Relaxed structures: P42/mnm TiO2(110) on F-43m GaSb(110)

4 cells of TiO2(110) on 3 of GaSb(110), with [001] along [001]; the film is strained by +3.3% and −0.1% in the plane and −0.9% along its normal. The learned potential PET-MAD placed the film on the substrate, for up to three pairs of terminations. DFT then relaxed up to 6 Å on each side of the interface, with the rest of the substrate held and the rest of the film rigid, and the same atoms of each slab alone.

The strained slab of P42/mnm TiO2(110) alone (96 O and 48 Ti atoms), relaxed in r2SCAN+rVV10:
144
Lattice="0 6.1097 0 -12.9606 0 0 0 0 32" pbc="T T F"
O -8.64 2.312 6.741
O -2.16 2.312 6.742
O -8.64 5.367 6.742
O -2.16 5.367 6.742
O -10.671 0.768 7.837
Ti -8.646 0.834 7.762
O -6.616 0.768 7.848
O -4.191 0.768 7.836
Ti -2.166 0.832 7.762
O -0.135 0.768 7.849
O -10.671 3.823 7.837
O -6.615 3.823 7.847
O -4.191 3.822 7.836
O -0.136 3.822 7.848
Ti -8.646 3.889 7.763
Ti -2.166 3.888 7.763
Ti -11.888 2.285 8.141
Ti -5.4 2.284 8.141
Ti -11.88 5.339 8.141
Ti -5.407 5.34 8.141
O -8.644 2.249 9.251
O -2.163 2.249 9.251
O -8.644 5.303 9.251
O -2.163 5.304 9.25
O -11.869 2.274 9.929
O -5.387 2.274 9.929
O -11.868 5.329 9.929
O -5.388 5.329 9.929
Ti -8.528 2.277 11.082
Ti -2.049 2.277 11.081
Ti -8.53 5.332 11.082
Ti -2.048 5.332 11.081
O -9.929 0.736 11.192
O -7.345 0.74 11.174
O -3.448 0.736 11.192
O -0.865 0.74 11.173
O -9.929 3.791 11.193
O -7.345 3.795 11.175
O -3.448 3.791 11.192
O -0.865 3.795 11.173
Ti -11.76 0.74 11.284
Ti -5.279 0.74 11.283
Ti -11.759 3.795 11.283
Ti -5.279 3.795 11.283
O -11.877 2.267 12.435
O -5.396 2.267 12.435
O -11.877 5.322 12.435
O -5.396 5.322 12.435
O -8.633 2.267 13.143
O -2.153 2.267 13.143
O -8.633 5.322 13.143
O -2.153 5.322 13.143
O -10.612 0.745 14.395
Ti -8.634 0.74 14.397
O -6.658 0.734 14.397
O -4.132 0.745 14.395
Ti -2.153 0.74 14.397
O -0.178 0.734 14.397
Ti -11.874 2.267 14.396
Ti -5.394 2.267 14.396
O -10.612 3.799 14.395
Ti -8.634 3.795 14.397
O -6.658 3.789 14.397
O -4.132 3.799 14.395
Ti -2.153 3.795 14.397
O -0.178 3.789 14.397
Ti -11.874 5.322 14.396
Ti -5.394 5.322 14.396
O -8.637 2.267 15.649
O -2.156 2.267 15.649
O -8.637 5.322 15.649
O -2.156 5.322 15.649
O -11.873 2.267 16.357
O -5.393 2.267 16.357
O -11.873 5.322 16.357
O -5.393 5.322 16.357
Ti -11.874 0.74 17.611
O -9.898 0.734 17.611
O -7.372 0.745 17.61
Ti -5.394 0.74 17.611
O -3.418 0.734 17.611
O -0.892 0.745 17.61
Ti -8.634 2.267 17.611
Ti -2.154 2.267 17.611
Ti -11.874 3.795 17.611
O -9.898 3.789 17.611
O -7.372 3.799 17.61
Ti -5.394 3.795 17.611
O -3.418 3.789 17.611
O -0.892 3.799 17.61
Ti -8.634 5.322 17.611
Ti -2.154 5.322 17.611
O -11.877 2.267 18.864
O -5.396 2.267 18.864
O -11.877 5.322 18.864
O -5.396 5.322 18.864
O -8.633 2.267 19.572
O -2.153 2.267 19.572
O -8.633 5.322 19.572
O -2.153 5.322 19.572
Ti -8.501 0.743 20.715
Ti -2.02 0.743 20.715
Ti -8.501 3.798 20.715
Ti -2.02 3.798 20.715
O -10.583 0.738 20.84
O -6.687 0.735 20.825
O -4.103 0.738 20.84
O -0.207 0.735 20.825
O -10.583 3.793 20.84
O -6.687 3.789 20.825
O -4.103 3.793 20.84
O -0.207 3.789 20.825
Ti -11.753 2.276 20.931
Ti -5.273 2.276 20.931
Ti -11.753 5.331 20.931
Ti -5.273 5.331 20.931
O -8.627 2.268 22.07
O -2.147 2.268 22.07
O -8.627 5.323 22.07
O -2.147 5.323 22.07
O -11.884 2.258 22.761
O -5.404 2.258 22.761
O -11.884 5.313 22.761
O -5.404 5.313 22.761
Ti -8.645 2.275 23.852
Ti -2.164 2.275 23.852
Ti -8.645 5.329 23.852
Ti -2.164 5.329 23.852
O -9.853 0.742 24.151
O -7.426 0.744 24.163
O -3.373 0.742 24.151
O -0.946 0.744 24.163
Ti -11.889 0.768 24.245
Ti -5.409 0.768 24.245
Ti -11.889 3.822 24.245
O -9.853 3.797 24.151
O -7.426 3.798 24.163
Ti -5.409 3.822 24.245
O -3.373 3.797 24.151
O -0.946 3.798 24.163
O -11.878 2.276 25.266
O -5.397 2.276 25.266
O -11.878 5.331 25.266
O -5.397 5.331 25.266
